Relaxed point defects in Be2GeSiN4 (I-4)

Each is one defect in a periodic cell, named by the atoms that it adds and removes. Nearby atoms may have rearranged, and its site needn't be the most stable one. Unless it was free, the lattice is the bulk crystal's, which may come from another functional.

One Si vacancy (Be24Ge12N48Si11, charge +1, atomic moments summing to 0.8 μB), loosely relaxed in HSE06:
95
Lattice="-6.1724 -6.1724 -4.1333 6.1724 -6.1724 -4.1333 4.1149 -4.1149 8.2666" pbc="T T T"
Be -0.006 -10.313 -6.209
N 1.048 -11.297 -5.178
N -1.109 -9.3 -5.222
N 2.994 -9.311 -5.183
Be 2.026 -10.351 -4.104
Ge -0.03 -8.289 -4.089
Ge 4.105 -8.248 -4.141
Be -2.073 -6.184 -4.129
Be 2.048 -6.198 -4.144
N 3.059 -11.278 -3.072
N 5.171 -9.326 -3.069
N -5.183 -7.158 -3.054
N -1.064 -7.159 -3.057
N 3.036 -7.171 -3.067
N 1.058 -5.209 -3.068
N 5.158 -5.211 -3.073
N -3.083 -5.215 -3.05
N 0.973 -9.399 -2.898
Be 2.02 -12.325 -2.14
Si 4.117 -10.3 -2.082
Be -2.025 -8.254 -2.118
Be 6.166 -8.23 -2.057
Si 0.001 -6.181 -2.072
Si 4.116 -6.203 -2.086
Be -2.081 -4.137 -2.062
Be 2.036 -4.107 -2.104
N 0.14 -10.177 -1.967
Be 2.067 -8.233 -2.03
Si -4.145 -6.185 -2.04
N 0.874 -11.167 -1.184
N -0.804 -9.321 -1.172
N 3.113 -13.344 -1.116
N 5.084 -11.363 -1.094
N 3.152 -9.231 -1.086
N -3.13 -7.263 -1.094
N 0.985 -7.232 -1.079
N 5.078 -7.237 -1.078
N -0.973 -5.125 -1.087
N 3.132 -5.128 -1.099
N 0.974 -3.121 -1.089
Be 3.974 -4.018 -0.186
Ge -2 -10.311 -0.062
Be 4.103 -12.359 -0.029
Ge 2.055 -10.259 -0.02
Ge 6.167 -10.311 -0.011
Be 0.046 -8.233 -0.013
Be 4.129 -8.241 -0.017
Ge -2.057 -6.189 -0.02
Ge 2.052 -6.174 -0.003
Be -0.007 -4.121 -0.01
Ge 2.042 -2.053 -0.007
Ge 6.03 -6.066 0.101
N 0.992 -13.298 1.018
N 3.095 -11.378 1.039
N -3.086 -9.224 1.01
N -0.996 -7.285 1.039
N 3.141 -3.179 1.042
N 5.091 -13.331 1.065
N 7.215 -11.398 1.073
N 0.994 -9.209 1.07
N 5.108 -9.229 1.07
N 3.101 -7.278 1.07
N 7.194 -7.233 1.061
N 0.999 -5.098 1.067
Si 2.039 -12.334 2.033
Be 8.228 -10.311 2.039
Si -2.065 -8.243 2.037
Si 6.168 -8.238 2.039
Si 2.056 -4.128 2.05
Si 6.15 -12.375 2.072
Be -0.013 -10.294 2.059
Be 4.103 -10.309 2.066
Si 2.037 -8.252 2.074
Be -0.005 -6.189 2.055
Be 3.979 -6.352 2.176
N -1.098 -9.297 3.044
N 7.134 -9.301 3.033
N 5.176 -7.175 3.038
N 3.068 -5.192 3.008
N 1.089 -3.08 3.049
N 1.076 -11.293 3.051
N 5.172 -11.345 3.089
N 3.021 -9.304 3.056
N 1.076 -7.186 3.058
Ge 4.101 -8.255 4.138
Ge -0.019 -8.246 4.133
Ge 8.225 -8.244 4.103
Be 2.038 -6.198 4.144
Be 6.126 -6.14 4.087
Be 2.043 -2.057 4.106
N 3.047 -7.158 5.204
N 5.168 -5.213 5.192
Si 4.103 -6.181 6.192
N 3.13 -5.128 7.18
Be 4.101 -4.126 8.255

One Si vacancy (Be24Ge12N48Si11), loosely relaxed in HSE06:
95
Lattice="-6.1724 -6.1724 -4.1333 6.1724 -6.1724 -4.1333 4.1149 -4.1149 8.2666" pbc="T T T"
Be -0.005 -10.322 -6.202
N 1.03 -11.307 -5.175
N -1.102 -9.305 -5.223
N 2.993 -9.314 -5.191
Be 1.998 -10.353 -4.096
Ge -0.02 -8.305 -4.078
Ge 4.1 -8.254 -4.142
Be -2.069 -6.187 -4.126
Be 2.044 -6.2 -4.149
N 3.052 -11.276 -3.07
N 5.167 -9.34 -3.08
N -5.177 -7.166 -3.063
N -1.061 -7.16 -3.059
N 3.031 -7.172 -3.078
N 1.053 -5.21 -3.071
N 5.156 -5.216 -3.08
N -3.086 -5.219 -3.048
N 0.998 -9.375 -2.892
Be 1.986 -12.311 -2.142
Si 4.109 -10.3 -2.08
Be -2.008 -8.263 -2.094
Be 6.159 -8.232 -2.063
Si 0 -6.185 -2.071
Si 4.119 -6.22 -2.092
Be -2.083 -4.14 -2.064
Be 2.042 -4.113 -2.104
N 0.091 -10.191 -1.979
Be 2.051 -8.246 -2.039
Si -4.161 -6.184 -2.03
N 0.88 -11.168 -1.16
N 3.11 -13.341 -1.113
N 5.084 -11.36 -1.091
N -0.812 -9.264 -1.114
N 3.153 -9.233 -1.081
N -3.134 -7.259 -1.093
N 5.084 -7.266 -1.114
N 0.987 -7.224 -1.074
N -0.977 -5.127 -1.086
N 3.129 -5.133 -1.119
N 0.977 -3.122 -1.088
Be 4.034 -4.088 -0.157
Be -0.034 -12.301 -0.059
Ge -1.994 -10.29 -0.062
Be 4.098 -12.356 -0.026
Ge 2.046 -10.262 -0.023
Ge 6.169 -10.304 -0.013
Be 0.038 -8.233 -0.008
Be 4.133 -8.244 -0.036
Be 8.201 -8.214 -0.02
Ge -2.065 -6.19 -0.016
Ge 2.061 -6.174 -0.008
Be -0.005 -4.126 -0.011
Ge 2.06 -2.067 -0.002
Ge 5.923 -6.03 0.126
N 0.995 -13.299 1.022
N 3.098 -11.375 1.046
N -3.094 -9.221 1.02
N 7.179 -7.223 1.041
N 3.157 -3.192 1.045
N 5.093 -13.331 1.062
N 7.217 -11.398 1.071
N 0.999 -9.206 1.082
N 5.109 -9.228 1.071
N -0.999 -7.271 1.054
N 3.101 -7.284 1.065
N 1.007 -5.097 1.068
Si 2.048 -12.341 2.038
Be 8.229 -10.308 2.04
Si -2.071 -8.237 2.04
Si 6.176 -8.227 2.028
Si 6.149 -12.374 2.07
Be -0.008 -10.293 2.058
Be 4.104 -10.311 2.066
Si 2.043 -8.247 2.073
Be 4.034 -6.318 2.111
Be -0.004 -6.185 2.057
Si 2.069 -4.131 2.053
N -1.099 -9.294 3.043
N 7.131 -9.301 3.031
N 5.182 -7.175 3.033
N 3.083 -5.192 3.007
N 1.093 -3.083 3.045
N 1.081 -11.298 3.052
N 5.169 -11.345 3.086
N 3.024 -9.3 3.059
N 1.081 -7.182 3.062
Ge -0.017 -8.247 4.133
Ge 4.109 -8.246 4.131
Ge 8.223 -8.244 4.102
Be 2.052 -6.191 4.137
N 3.05 -7.158 5.204
N 5.17 -5.209 5.191
Si 4.11 -6.178 6.189
N 3.13 -5.133 7.179
Be 4.103 -4.13 8.254

One Si vacancy (Be24Ge12N48Si11, charge -1, atomic moments summing to 2.1 μB), relaxed in HSE06:
95
Lattice="-6.1724 -6.1724 -4.1333 6.1724 -6.1724 -4.1333 4.1149 -4.1149 8.2666" pbc="T T T"
Be 0 -10.282 -6.188
N 1.082 -11.28 -5.201
N -1.084 -9.286 -5.203
N 3.05 -9.286 -5.226
Ge 0 -12.311 -4.094
Be -2.06 -10.273 -4.125
Be 2.064 -10.299 -4.124
Ge 0.004 -8.263 -4.099
Ge 4.115 -8.229 -4.133
Be -6.171 -6.172 -4.134
Be -2.057 -6.18 -4.135
Be 2.057 -6.177 -4.136
N 1.233 -9.215 -3.151
N 3.068 -11.27 -3.059
N 5.171 -9.317 -3.059
N -5.176 -7.142 -3.059
N -1.06 -7.144 -3.064
N 3.077 -7.128 -3.064
N -3.062 -5.201 -3.057
N 1.054 -5.204 -3.06
N 5.183 -5.195 -3.056
Be 2.058 -12.348 -2.074
Si 4.11 -10.289 -2.066
Be -2.056 -8.231 -2.077
Be 2.061 -8.233 -2.057
Be 6.172 -8.224 -2.059
Si -4.125 -6.166 -2.06
Si 0.002 -6.184 -2.068
Si 4.13 -6.169 -2.059
Be -2.053 -4.119 -2.07
Be 2.055 -4.121 -2.068
N 3.162 -13.364 -1.069
N 5.091 -11.342 -1.073
N 3.148 -9.231 -1.07
N -3.157 -7.218 -1.071
N 0.983 -7.224 -1.073
N 5.103 -7.229 -1.073
N -0.97 -5.122 -1.077
N 3.131 -5.116 -1.088
N 0.968 -3.114 -1.079
N 1.072 -11.52 -0.981
N -1.071 -9.061 -0.985
Ge 2.062 -14.402 0.002
Be 4.111 -12.342 0.003
Ge -2.023 -10.289 -0.038
Ge 2.026 -10.291 -0.036
Ge 6.173 -10.284 0.002
Be 0.014 -8.229 -0.011
Be 4.118 -8.23 -0.001
Ge -2.055 -6.181 0.001
Ge 2.065 -6.173 0.001
Be -0.001 -4.118 -0.001
Ge 2.052 -2.055 -0.002
N 4.944 -5.185 0.985
N 1.004 -13.335 1.093
N 5.117 -13.318 1.078
N 3.114 -11.364 1.074
N 7.228 -11.372 1.075
N -3.111 -9.217 1.073
N 0.993 -9.211 1.069
N 5.117 -9.203 1.078
N 3.102 -7.276 1.071
N 7.233 -7.262 1.072
N -0.996 -7.246 1.09
N 1.005 -5.088 1.076
N 3.103 -3.132 1.071
Si 2.065 -12.342 2.066
Si 6.169 -12.342 2.073
Be 0.001 -10.295 2.055
Be 4.11 -10.295 2.066
Be 8.237 -10.286 2.06
Si -2.053 -8.244 2.059
Si 2.049 -8.243 2.06
Si 6.174 -8.225 2.067
Be 0.002 -6.169 2.07
Be 4.115 -6.172 2.076
Si 2.064 -4.114 2.067
N 1.081 -11.289 3.056
N 5.191 -11.288 3.059
N -1.076 -9.296 3.056
N 3.022 -9.293 3.058
N 7.148 -9.285 3.058
N 1.084 -7.178 3.057
N 5.19 -7.185 3.061
N 3.026 -5.176 3.063
N 1.085 -3.059 3.057
Ge -0.002 -8.23 4.134
Ge 4.111 -8.24 4.129
Be 2.059 -6.17 4.133
Be 6.162 -6.182 4.126
Be 2.059 -2.06 4.135
N 3.058 -7.15 5.204
N 5.173 -5.206 5.201
Si 4.113 -6.171 6.191
N 3.145 -5.116 7.19

One Si vacancy (Be24Ge12N48Si11, charge -2, atomic moments summing to 1.4 μB), relaxed in HSE06:
95
Lattice="-6.1724 -6.1724 -4.1333 6.1724 -6.1724 -4.1333 4.1149 -4.1149 8.2666" pbc="T T T"
Be -0.002 -10.279 -6.177
N 1.075 -11.274 -5.192
N -1.083 -9.285 -5.189
N 3.06 -9.282 -5.225
Ge 0.012 -12.329 -4.088
Be -2.076 -10.266 -4.125
Be 2.081 -10.308 -4.122
Ge -0.007 -8.245 -4.095
Ge 4.125 -8.226 -4.131
Be -2.06 -6.178 -4.132
Be 2.063 -6.171 -4.133
N 1.276 -9.176 -3.183
N 3.075 -11.269 -3.063
N 5.174 -9.316 -3.055
N -5.178 -7.137 -3.054
N -1.063 -7.129 -3.066
N 3.088 -7.121 -3.063
N -3.065 -5.196 -3.051
N 1.054 -5.2 -3.06
N 5.184 -5.192 -3.049
Si 4.103 -10.29 -2.061
Be 6.174 -8.226 -2.055
Si -4.127 -6.161 -2.053
Si 0.002 -6.182 -2.067
Si 4.134 -6.164 -2.052
Be -2.048 -4.118 -2.067
Be 2.058 -4.116 -2.066
Be 2.039 -12.334 -2.031
Be -2.036 -8.246 -2.034
Be 2.074 -8.226 -2.045
N 3.182 -13.376 -1.057
N 5.091 -11.338 -1.067
N 3.142 -9.239 -1.064
N -3.177 -7.203 -1.063
N 0.984 -7.22 -1.08
N 5.105 -7.233 -1.07
N -0.97 -5.126 -1.073
N 3.126 -5.122 -1.081
N 0.961 -3.106 -1.079
N 1.043 -11.516 -1.041
N -1.043 -9.068 -1.048
Ge 1.97 -10.347 -0.084
Ge -1.969 -10.236 -0.087
Be -0.029 -8.26 -0.051
Ge 2.062 -14.386 0.006
Be 0.028 -12.325 -0.046
Be 4.103 -12.34 0.011
Ge 6.173 -10.282 0.005
Be -4.103 -8.239 0.012
Be 4.104 -8.245 0.001
Ge -2.052 -6.196 0.01
Ge 2.056 -6.181 0.005
Be -0.002 -4.117 -0.001
Ge 2.05 -2.053 0.002
N 4.899 -5.225 0.953
N 5.121 -13.317 1.087
N 3.114 -11.363 1.087
N 7.227 -11.371 1.079
N -3.108 -9.223 1.083
N 0.988 -9.226 1.061
N 5.117 -9.206 1.082
N 3.092 -7.286 1.071
N 7.234 -7.277 1.072
N -0.991 -7.239 1.111
N 1.001 -5.089 1.078
N 3.095 -3.133 1.07
Be 0.002 -10.298 2.043
Si 2.036 -8.263 2.047
Si 2.064 -12.34 2.065
Si 6.172 -12.339 2.079
Be 4.098 -10.301 2.06
Be 8.25 -10.275 2.056
Si -2.051 -8.25 2.062
Si 6.173 -8.226 2.072
Be -0.007 -6.174 2.074
Be 4.098 -6.183 2.086
Si 2.069 -4.119 2.071
N 1.082 -11.291 3.063
N 5.194 -11.284 3.064
N -1.068 -9.302 3.061
N 3.018 -9.294 3.061
N 7.149 -9.282 3.065
N 1.087 -7.181 3.057
N 5.184 -7.19 3.056
N 3.029 -5.171 3.067
N 1.086 -3.062 3.058
Be -2.054 -10.281 4.135
Ge -0.003 -8.228 4.133
Ge 4.109 -8.236 4.128
Be 2.068 -6.163 4.13
N 3.059 -7.147 5.206
N 5.177 -5.194 5.191
N 7.175 -7.177 5.251
Si 4.123 -6.153 6.174
N 3.15 -5.113 7.191

One Si vacancy (Be24Ge12N48Si11, charge -3, atomic moments summing to 0.7 μB), loosely relaxed in HSE06:
95
Lattice="-6.1724 -6.1724 -4.1333 6.1724 -6.1724 -4.1333 4.1149 -4.1149 8.2666" pbc="T T T"
N -0.984 -11.358 -7.193
Be -0.001 -10.278 -6.173
N 3.075 -9.287 -5.262
N 1.064 -11.273 -5.207
N -1.073 -9.286 -5.194
Be 2.056 -14.395 -4.124
Ge -0.054 -12.263 -4.06
Be 2.042 -10.255 -4.097
Ge 4.098 -8.23 -4.138
Be -2.048 -6.198 -4.128
Ge 0.056 -8.321 -4.044
N 3.076 -11.277 -3.058
N 5.167 -9.321 -3.07
N 1.263 -9.235 -3.131
N -5.175 -7.142 -3.067
N -1.05 -7.147 -3.076
N 3.092 -7.103 -3.082
N -3.066 -5.207 -3.059
N 1.045 -5.201 -3.067
Be 2.06 -12.358 -2.086
Si 4.104 -10.289 -2.07
Be 2.034 -8.262 -2.106
Be 6.164 -8.219 -2.063
Si 0 -6.198 -2.073
Si 4.135 -6.17 -2.06
Be -2.053 -4.113 -2.075
Be 2.053 -4.128 -2.073
Be -2.007 -8.264 -2.03
Si -4.142 -6.158 -2.046
N 3.164 -13.366 -1.061
N 5.093 -11.332 -1.066
N 3.153 -9.237 -1.065
N -3.179 -7.202 -1.064
N 0.982 -7.215 -1.073
N 5.108 -7.24 -1.096
N -0.971 -5.126 -1.08
N 3.115 -5.116 -1.111
N 0.965 -3.11 -1.081
N 1.102 -11.565 -0.953
N -1.052 -9.049 -0.985
Ge -1.986 -10.235 -0.084
Ge 2.059 -14.402 0.005
Be 4.109 -12.339 0.004
Ge 2.015 -10.282 -0.043
Ge 6.176 -10.271 0.003
Be -0.04 -8.242 -0.039
Be 4.116 -8.223 -0.009
Ge -2.056 -6.192 -0.001
Ge 2.075 -6.178 -0.007
Be -0.002 -4.123 -0.006
Be 4.142 -4.146 0.043
Ge 2.059 -2.064 0.007
N 4.954 -5.181 1.021
N 1.004 -13.337 1.101
N 5.119 -13.312 1.072
N 3.108 -11.364 1.072
N 7.226 -11.366 1.069
N 0.98 -9.225 1.076
N 5.117 -9.193 1.077
N 3.08 -7.298 1.069
N 7.227 -7.255 1.064
N -0.995 -7.219 1.123
N 1.008 -5.088 1.075
N 3.101 -3.141 1.071
Be -0.007 -10.304 2.047
Be 4.133 -6.144 2.037
Si 2.078 -12.35 2.082
Si 6.168 -12.334 2.078
Be 4.116 -10.305 2.072
Be 8.243 -10.273 2.055
Si 2.036 -8.25 2.054
Si -2.057 -8.244 2.052
Si 6.175 -8.21 2.061
Be -0.006 -6.166 2.072
Si 2.075 -4.12 2.07
N 5.182 -11.282 3.045
N 1.08 -11.297 3.058
N -1.078 -9.296 3.056
N 3.014 -9.295 3.058
N 7.142 -9.276 3.058
N 1.082 -7.181 3.063
N 5.188 -7.188 3.066
N 3.024 -5.171 3.074
N 1.084 -3.058 3.052
Be -2.057 -10.287 4.131
Be 6.167 -10.296 4.122
Ge -0.004 -8.233 4.137
Ge 4.108 -8.241 4.121
Be 2.069 -6.157 4.128
Be 6.153 -6.185 4.133
N 3.062 -7.149 5.198
N 5.168 -5.2 5.194
N 3.047 -3.049 5.224
Si 4.115 -6.161 6.183
N 3.145 -5.117 7.191

One Si vacancy (Be24Ge12N48Si11, charge -4), relaxed in HSE06:
95
Lattice="-6.1724 -6.1724 -4.1333 6.1724 -6.1724 -4.1333 4.1149 -4.1149 8.2666" pbc="T T T"
N -0.981 -11.357 -7.191
Be -0.001 -10.276 -6.17
N 3.084 -9.285 -5.269
N 1.062 -11.268 -5.199
N -1.07 -9.287 -5.191
Be 2.055 -14.392 -4.119
Be 2.046 -10.255 -4.096
Ge 4.1 -8.232 -4.134
Be -2.047 -6.197 -4.129
Ge -0.055 -12.254 -4.04
Ge 0.061 -8.32 -4.045
N 3.079 -11.27 -3.06
N 5.168 -9.323 -3.065
N 1.271 -9.217 -3.149
N -5.176 -7.137 -3.063
N -1.053 -7.144 -3.076
N 3.099 -7.099 -3.08
N -3.067 -5.206 -3.055
N 1.043 -5.204 -3.067
Si 4.095 -10.288 -2.063
Be 2.038 -8.271 -2.1
Be 6.162 -8.214 -2.056
Si 0 -6.2 -2.073
Si 4.139 -6.167 -2.059
Be -2.047 -4.116 -2.078
Be 2.059 -4.134 -2.07
Be 2.021 -12.323 -2.032
Be -2.022 -8.251 -2.033
Si -4.147 -6.152 -2.04
N 3.193 -13.381 -1.052
N 5.096 -11.332 -1.066
N 3.148 -9.243 -1.06
N -3.187 -7.194 -1.063
N 0.98 -7.218 -1.075
N 5.11 -7.238 -1.094
N -0.971 -5.13 -1.079
N 3.104 -5.122 -1.118
N 0.958 -3.109 -1.079
N 1.068 -11.556 -0.986
N -1.073 -9.025 -0.989
Ge 1.971 -10.352 -0.087
Ge -1.969 -10.233 -0.092
Be 4.115 -16.456 0.001
Ge 2.06 -14.381 0.008
Be 0.04 -12.336 -0.029
Be 4.104 -12.335 0.014
Ge 6.173 -10.271 0.005
Be -0.034 -8.251 -0.039
Be 4.109 -8.234 -0.014
Ge -2.058 -6.195 0.009
Ge 2.075 -6.184 -0.007
Be 4.13 -4.152 0.033
Be -0.004 -4.123 -0.003
Ge 2.056 -2.06 0.003
N 4.906 -5.186 0.989
N 5.127 -13.312 1.079
N 3.125 -11.36 1.096
N 7.231 -11.365 1.069
N -3.119 -9.221 1.094
N 0.98 -9.237 1.067
N 5.119 -9.194 1.078
N 3.076 -7.308 1.066
N 7.224 -7.259 1.062
N -0.991 -7.221 1.129
N 1.009 -5.089 1.075
N 3.093 -3.133 1.074
Be 0.003 -10.306 2.04
Si 2.033 -8.269 2.04
Be 4.133 -6.14 2.029
Si 2.086 -12.35 2.079
Si 6.172 -12.331 2.079
Be 4.111 -10.313 2.066
Be 8.247 -10.269 2.059
Si -2.051 -8.25 2.06
Si 6.177 -8.206 2.062
Be -0.003 -6.166 2.077
Si 2.075 -4.117 2.07
N 5.194 -11.274 3.043
N 1.084 -11.297 3.061
N -1.067 -9.306 3.058
N 3.012 -9.297 3.059
N 7.148 -9.271 3.059
N 1.088 -7.185 3.057
N 5.189 -7.191 3.059
N 3.022 -5.168 3.073
N 1.084 -3.058 3.052
Be 6.171 -10.294 4.122
Ge -0.002 -8.231 4.135
Ge 4.113 -8.239 4.114
Be 2.072 -6.158 4.124
N 3.066 -7.149 5.195
N 5.17 -5.198 5.197
N 7.178 -7.185 5.27
Si 4.119 -6.157 6.177
N 3.147 -5.118 7.191

One Ge vacancy (Be24Ge11N48Si12, charge -4), loosely relaxed in r2SCAN:
95
Lattice="-6.1724 -6.1724 -4.1333 6.1724 -6.1724 -4.1333 4.1149 -4.1149 8.2666" pbc="T T T"
Be 0.002 -12.34 -8.243
Be 0.027 -10.365 -6.134
N 1.139 -11.182 -5.28
N -1.096 -9.287 -5.214
N 3.056 -9.262 -5.223
Be 1.99 -10.348 -4.173
Be 1.998 -14.33 -4.097
Ge 0.004 -8.267 -4.135
Ge -4.128 -8.212 -4.109
Ge 4.11 -8.217 -4.112
Be -2.056 -6.174 -4.133
Be 2.065 -6.178 -4.136
N 3.056 -11.26 -3.058
N 5.174 -9.348 -3.088
N -1.05 -7.15 -3.066
N -5.182 -7.125 -3.06
N 3.027 -7.132 -3.072
N -3.025 -5.222 -3.079
N 1.049 -5.201 -3.057
N 5.174 -5.211 -3.059
N 1.156 -13.483 -2.996
N 1.057 -9.323 -3.049
Be 1.984 -12.385 -2.135
Si -0.053 -10.363 -2.138
Si 4.107 -10.286 -2.081
Be -2.063 -8.228 -2.056
Be 2.056 -8.242 -2.082
Si 0 -6.181 -2.07
Be -2.066 -4.122 -2.072
Be 2.077 -4.128 -2.064
Be 6.135 -8.157 -1.999
Si 4.184 -6.225 -2.003
Si -4.186 -6.122 -1.999
N 0.951 -11.36 -1.076
N 5.093 -11.331 -1.08
N 3.122 -9.253 -1.086
N -0.95 -9.203 -1.059
N 5.032 -7.331 -1.14
N -3.142 -7.23 -1.089
N 0.973 -7.227 -1.073
N -0.971 -5.125 -1.081
N 3.14 -5.111 -1.092
N 0.975 -3.115 -1.079
N 3.178 -13.351 -1.044
Be 4.126 -12.345 -0.004
Ge -2.046 -10.278 -0.02
Ge 2.037 -10.302 -0.029
Ge 6.173 -10.252 0.003
Be -0.004 -8.23 -0.005
Be 4.183 -8.174 -0.041
Ge -2.089 -6.175 -0.002
Ge 2.089 -6.171 -0.007
Be 4.169 -4.182 0.036
Be -0.006 -4.121 -0.002
N 5.129 -13.275 1.048
N 1 -13.322 1.071
N 3.108 -11.37 1.072
N 7.233 -11.359 1.077
N -3.084 -9.219 1.09
N 0.998 -9.206 1.078
N 5.11 -9.203 1.091
N 3.11 -7.268 1.075
N -0.998 -7.249 1.082
N 1.008 -5.088 1.072
N 5.008 -5.035 1.138
N 3.094 -3.124 1.081
Si 6.227 -8.162 2
Be 4.187 -6.139 1.995
Si 2.061 -12.358 2.064
Si 6.179 -12.342 2.065
Be 0.003 -10.289 2.067
Be 4.128 -10.28 2.054
Be 8.228 -10.27 2.073
Si -2.056 -8.23 2.076
Si 2.063 -8.228 2.057
Be 0.001 -6.165 2.067
Si 2.057 -4.103 2.077
N 1.084 -11.292 3.049
N 5.19 -11.294 3.052
N -1.069 -9.291 3.061
N 3.032 -9.29 3.05
N 7.125 -9.311 3.077
N 1.089 -7.174 3.055
N 5.208 -7.171 3.055
N 2.998 -5.168 3.084
N 1.088 -3.052 3.056
Ge 8.234 -8.255 4.127
Ge 4.132 -8.222 4.111
Be 2.055 -6.156 4.134
Be 6.175 -6.181 4.109
Ge 0.009 -8.237 4.159
N 3.063 -7.144 5.203
N 5.179 -5.209 5.206
Si 4.117 -6.17 6.199
N 3.156 -5.113 7.194

One Ge vacancy (Be24Ge11N48Si12, charge -2, atomic moments summing to 1.4 μB), loosely relaxed in r2SCAN:
95
Lattice="-6.1724 -6.1724 -4.1333 6.1724 -6.1724 -4.1333 4.1149 -4.1149 8.2666" pbc="T T T"
Be 0.005 -10.335 -6.165
N 1.119 -11.211 -5.288
N -1.089 -9.294 -5.212
N 3.03 -9.288 -5.22
Be 2.006 -14.342 -4.136
Be 1.993 -10.344 -4.14
Ge 0.004 -8.258 -4.132
Ge -4.11 -8.232 -4.126
Ge 4.106 -8.23 -4.129
Be -2.056 -6.178 -4.132
N 3.053 -11.259 -3.059
N 5.173 -9.335 -3.082
N -1.052 -7.151 -3.061
N -5.178 -7.147 -3.073
N 3.049 -7.136 -3.066
N -3.046 -5.216 -3.067
N 1.058 -5.203 -3.056
N 5.182 -5.202 -3.07
N 1.145 -13.463 -2.983
N 1.059 -9.327 -3.048
Be 2.016 -12.34 -2.097
Si -0.024 -10.342 -2.103
Si 4.112 -10.284 -2.078
Be -2.06 -8.233 -2.062
Be 2.059 -8.234 -2.078
Si 0.002 -6.18 -2.068
Be -2.068 -4.124 -2.07
Be 2.073 -4.124 -2.065
Be 6.167 -8.188 -2.038
Si -4.165 -6.164 -2.041
Si 4.169 -6.187 -2.041
N 5.058 -7.316 -1.156
N 3.158 -13.344 -1.062
N 0.97 -11.348 -1.064
N 5.088 -11.336 -1.081
N -0.959 -9.218 -1.065
N 3.143 -9.228 -1.086
N -3.147 -7.229 -1.084
N 0.977 -7.23 -1.076
N -0.971 -5.121 -1.083
N 3.153 -5.118 -1.085
N 0.976 -3.119 -1.082
Be 0.001 -12.344 -0.005
Be 4.12 -12.343 -0.003
Ge -2.059 -10.277 -0.011
Ge 2.058 -10.285 -0.011
Ge 6.172 -10.266 -0.001
Be 0.001 -8.23 -0.004
Be 4.176 -8.176 -0.01
Ge -2.074 -6.172 -0.004
Ge 2.079 -6.172 -0.005
Be 4.174 -4.183 0.011
Be -0.002 -4.12 -0.005
Be 0.002 -0.001 0.003
N 1 -13.317 1.075
N 5.115 -13.297 1.059
N 3.117 -11.37 1.077
N 7.227 -11.364 1.078
N -3.113 -9.197 1.085
N 1.002 -9.2 1.078
N 5.11 -9.195 1.082
N -1 -7.254 1.076
N 3.117 -7.264 1.076
N 1.006 -5.087 1.071
N 3.115 -3.142 1.081
N 5.032 -5.062 1.151
Si 6.177 -8.18 2.036
Be 4.157 -6.164 2.033
Si 2.065 -12.353 2.068
Si 6.171 -12.347 2.064
Be 0.002 -10.287 2.066
Be 4.124 -10.281 2.061
Be 8.224 -10.276 2.068
Si -2.057 -8.225 2.071
Si 2.064 -8.227 2.063
Be 0.001 -6.167 2.065
Si 2.059 -4.111 2.072
N 1.088 -11.289 3.051
N 5.197 -11.291 3.057
N -1.077 -9.288 3.054
N 3.031 -9.29 3.056
N 7.132 -9.287 3.057
N 1.087 -7.172 3.055
N 5.198 -7.166 3.069
N 3.007 -5.172 3.076
N 1.086 -3.051 3.053
Be 6.177 -10.284 4.128
Ge 0.004 -8.233 4.146
Ge 4.121 -8.227 4.129
Ge 8.23 -8.239 4.132
Be 2.051 -6.166 4.137
N 3.055 -7.145 5.209
N 5.171 -5.199 5.21
Si 4.114 -6.172 6.199
N 3.143 -5.115 7.187
